Relaxed structures: F-43m LiZnN(100) on P21/c ZrO2(11-1)

4 cells of LiZnN(100) on 1 of ZrO2(11-1), with [011] along [101]; the film is strained by −1.1% and −4.8% in the plane and +1.0% along its normal. The learned potential PET-MAD placed the film on the substrate, for up to three pairs of terminations. DFT then relaxed up to 6 Å on each side of the interface, with the rest of the substrate held and the rest of the film rigid, and the same atoms of each slab alone.

The interface (36 Li, 36 N, 48 O, 36 Zn and 24 Zr atoms), relaxed in r2SCAN+rVV10:
180
Lattice="6.7735 0 0 3.2502 6.5664 0 0 0 56" pbc="T T F"
O 4.405 2.139 7.321
O 1.409 1.271 7.769
O 6.147 4.508 7.856
O 6.006 0.114 8.249
Zr 6.158 2.23 8.212
O 3.123 4.295 8.47
Zr 4.511 5.889 8.488
Zr 3.013 2.236 8.752
Zr 7.934 5.181 8.767
O 3.235 0.074 9.283
O 7.782 3.197 9.466
O 4.978 2.363 9.818
O 4.263 6.176 10.457
O 8.239 5.456 10.849
O 2.769 2.034 11.043
Zr 6.24 6.392 11.388
O 6.053 4.342 11.536
Zr 8.021 3.399 11.624
Zr 4.729 2.778 11.81
O 6.696 1.851 11.94
Zr 9.738 6.395 12.081
O 3.222 4.189 12.404
O 4.497 0.752 12.587
O 4.926 6.53 12.964
O 7.801 3.821 13.649
O 4.98 3.032 14.026
O 9.509 6.17 14.216
Zr 2.99 3.955 14.547
O 2.789 1.919 14.703
Zr 4.752 1.017 14.811
Zr 1.475 0.35 14.969
O 6.688 6.014 15.076
Zr 6.487 3.979 15.232
O 6.742 1.763 15.563
O 4.497 4.901 15.753
O 8.45 4.113 16.131
O 4.551 1.404 16.815
O 1.73 0.616 17.193
O 6.259 3.754 17.383
Zr 6.514 1.538 17.714
O 9.563 6.069 17.87
Zr 4.752 5.167 17.977
Zr 8.249 4.5 18.136
O 3.438 3.598 18.243
Zr 3.237 1.562 18.399
O 6.742 5.913 18.73
O 1.247 2.485 18.92
O 5.2 1.696 19.298
O 4.551 5.554 19.982
O 8.472 4.773 20.369
O 2.998 1.334 20.551
Zr 6.501 5.696 20.855
O 6.299 3.669 21.078
Zr 1.473 2.741 21.202
Zr 4.981 2.11 21.311
O 6.922 1.169 21.383
Zr 3.22 5.704 21.526
O 3.467 3.498 21.863
O 4.726 0.064 22.101
O 5.236 5.945 22.483
O 8.063 2.971 23.223
O 5.173 2.284 23.521
O 2.983 5.45 23.571
Zr 3.239 3.261 24.061
Zr 5.011 0.287 24.167
Zr 4.942 6.21 24.436
O 3.06 1.235 24.626
O 6.963 5.419 24.877
Zr 6.764 3.227 25
O 6.8 0.884 25.055
O 4.807 4.268 25.118
O 2.112 3.848 25.585
Li 7.83 5.071 26.66
Li 4.144 4.497 26.873
N 6.912 2.867 26.995
Zn 6.35 0.86 27.174
Li 2.9 0.281 27.332
Zn 2.069 2.858 27.339
N 4.355 6.357 27.903
N 7.916 6.5 27.928
N 3.776 3.098 28.15
Li 6.012 3.021 28.785
Zn 4.237 1.465 29.221
Zn 4.299 4.793 29.252
Zn 7.41 5.248 29.342
Li 9.362 6.376 29.257
Zn 1.291 1.027 29.404
Li 2.55 3.22 29.617
N 6.138 1.499 30.381
N 2.534 4.844 30.543
N 5.937 4.75 30.467
N 2.697 1.547 30.627
Zn 6.04 3.105 31.617
Li 4.351 1.52 31.726
Li 4.297 4.8 31.724
Li 7.677 4.783 31.744
Zn 5.954 6.423 31.708
Zn 9.34 6.468 31.728
Li 0.998 1.537 31.757
Zn 2.636 3.204 31.851
N 4.327 3.159 32.949
N 7.714 3.159 32.949
N 4.259 6.442 32.949
N 7.646 6.442 32.949
Zn 0.975 1.517 34.19
Zn 4.361 1.517 34.19
Li 2.634 3.159 34.183
Li 6.02 3.159 34.183
Zn 4.293 4.8 34.19
Zn 7.68 4.8 34.19
Li 5.952 6.442 34.183
Li 9.339 6.442 34.183
N 2.668 1.517 35.404
N 6.055 1.517 35.404
N 2.6 4.8 35.404
N 5.987 4.8 35.404
Li 0.974 1.517 36.638
Li 4.361 1.517 36.638
Zn 2.634 3.158 36.645
Zn 6.021 3.158 36.645
Li 4.293 4.801 36.638
Li 7.68 4.801 36.638
Zn 5.952 6.442 36.645
Zn 9.339 6.442 36.645
N 4.327 3.159 37.858
N 7.714 3.159 37.858
N 4.259 6.442 37.858
N 7.646 6.442 37.858
Zn 0.975 1.517 39.099
Zn 4.361 1.517 39.099
Li 2.634 3.159 39.092
Li 6.02 3.159 39.092
Zn 4.293 4.8 39.099
Zn 7.68 4.8 39.099
Li 5.952 6.442 39.092
Li 9.339 6.442 39.092
N 2.668 1.517 40.313
N 6.055 1.517 40.313
N 2.6 4.8 40.313
N 5.987 4.8 40.313
Li 0.974 1.517 41.547
Li 4.361 1.517 41.547
Li 4.293 4.801 41.547
Li 7.68 4.801 41.547
Zn 2.634 3.158 41.554
Zn 6.021 3.158 41.554
Zn 5.952 6.442 41.554
Zn 9.339 6.442 41.554
N 4.327 3.159 42.767
N 7.714 3.159 42.767
N 4.259 6.442 42.767
N 7.646 6.442 42.767
Zn 0.975 1.517 43.939
Zn 4.362 1.517 43.939
Zn 4.295 4.8 44.015
Zn 7.682 4.8 44.015
Li 2.633 3.166 44.065
Li 6.02 3.166 44.065
Li 5.954 6.436 44.066
Li 9.34 6.436 44.066
N 2.668 1.518 45.196
N 6.055 1.518 45.196
N 2.601 4.802 45.254
N 5.987 4.802 45.254
Li 0.974 1.521 46.186
Li 4.36 1.521 46.186
Li 4.291 4.803 46.423
Li 7.678 4.803 46.423
Zn 2.633 3.157 46.588
Zn 6.02 3.157 46.588
Zn 5.952 6.449 46.591
Zn 9.339 6.449 46.591
N 4.33 3.199 47.673
N 7.716 3.199 47.673
N 4.258 6.405 47.676
N 7.645 6.405 47.676
Zn 0.981 1.52 48.446
Zn 4.368 1.52 48.446
Li 4.262 4.799 48.71
Li 7.649 4.799 48.71

The strained slab of F-43m LiZnN(100) alone (36 Li, 36 N and 36 Zn atoms), relaxed in r2SCAN+rVV10:
108
Lattice="6.7735 0 0 3.2502 6.5664 0 0 0 35.84" pbc="T T F"
Zn 4.308 3.169 6.998
Zn 7.695 3.169 6.998
N 2.615 3.168 7.497
N 6.001 3.168 7.497
Li 2.648 1.011 7.578
Li 6.035 1.011 7.578
Li 5.97 5.325 7.579
Li 9.356 5.325 7.58
N 4.241 6.451 8.07
N 7.627 6.451 8.07
Li 2.616 3.169 9.453
Li 6.003 3.169 9.453
Zn 0.941 1.113 9.579
Zn 4.328 1.113 9.579
Zn 4.291 5.225 9.581
Zn 7.677 5.225 9.581
N 2.647 1.573 10.67
N 6.034 1.573 10.67
N 2.585 4.765 10.671
N 5.972 4.765 10.671
Zn 5.936 6.452 11.821
Zn 9.322 6.452 11.82
Li 0.957 1.551 11.946
Li 4.344 1.551 11.946
Zn 2.617 3.169 11.914
Zn 6.004 3.169 11.914
Li 4.278 4.786 11.947
Li 7.665 4.786 11.947
N 4.31 3.169 13.114
N 7.697 3.169 13.114
N 4.242 6.452 13.114
N 7.629 6.452 13.114
Li 2.616 3.169 14.348
Li 6.003 3.169 14.348
Li 5.935 6.452 14.348
Li 9.322 6.452 14.348
Zn 0.957 1.527 14.355
Zn 4.344 1.527 14.355
Zn 4.276 4.81 14.355
Zn 7.663 4.81 14.355
N 2.651 1.527 15.569
N 6.038 1.527 15.569
N 2.583 4.81 15.569
N 5.969 4.81 15.569
Li 0.957 1.527 16.803
Li 4.344 1.527 16.803
Zn 2.617 3.168 16.809
Zn 6.003 3.168 16.809
Li 4.276 4.811 16.803
Li 7.662 4.811 16.803
Zn 5.935 6.452 16.809
Zn 9.322 6.452 16.809
N 4.31 3.169 18.023
N 7.697 3.169 18.023
N 4.242 6.452 18.023
N 7.629 6.452 18.023
Zn 0.957 1.527 19.264
Zn 4.344 1.527 19.264
Li 2.616 3.169 19.257
Li 6.003 3.169 19.257
Zn 4.276 4.81 19.264
Zn 7.663 4.81 19.264
Li 5.935 6.452 19.257
Li 9.322 6.452 19.257
N 2.651 1.527 20.478
N 6.038 1.527 20.478
N 2.583 4.81 20.478
N 5.969 4.81 20.478
Li 0.957 1.527 21.712
Li 4.344 1.527 21.712
Zn 2.617 3.168 21.718
Zn 6.003 3.168 21.718
Li 4.276 4.811 21.712
Li 7.662 4.811 21.712
Zn 5.935 6.452 21.718
Zn 9.322 6.452 21.718
N 4.31 3.169 22.932
N 7.697 3.169 22.932
N 4.242 6.452 22.932
N 7.629 6.452 22.932
Zn 0.958 1.527 24.104
Zn 4.345 1.527 24.104
Li 2.616 3.176 24.23
Li 6.003 3.176 24.23
Zn 4.278 4.81 24.18
Zn 7.665 4.81 24.18
Li 5.936 6.446 24.231
Li 9.323 6.446 24.231
N 2.651 1.528 25.361
N 6.038 1.528 25.361
N 2.583 4.812 25.419
N 5.97 4.812 25.419
Li 0.956 1.531 26.351
Li 4.343 1.531 26.351
Li 4.274 4.813 26.588
Li 7.661 4.813 26.588
Zn 2.616 3.167 26.752
Zn 6.003 3.167 26.752
Zn 5.935 6.46 26.756
Zn 9.321 6.46 26.756
N 4.312 3.209 27.838
N 7.699 3.209 27.838
N 4.241 6.415 27.841
N 7.628 6.415 27.841
Zn 0.964 1.53 28.611
Zn 4.35 1.53 28.611
Li 4.245 4.809 28.875
Li 7.631 4.809 28.875
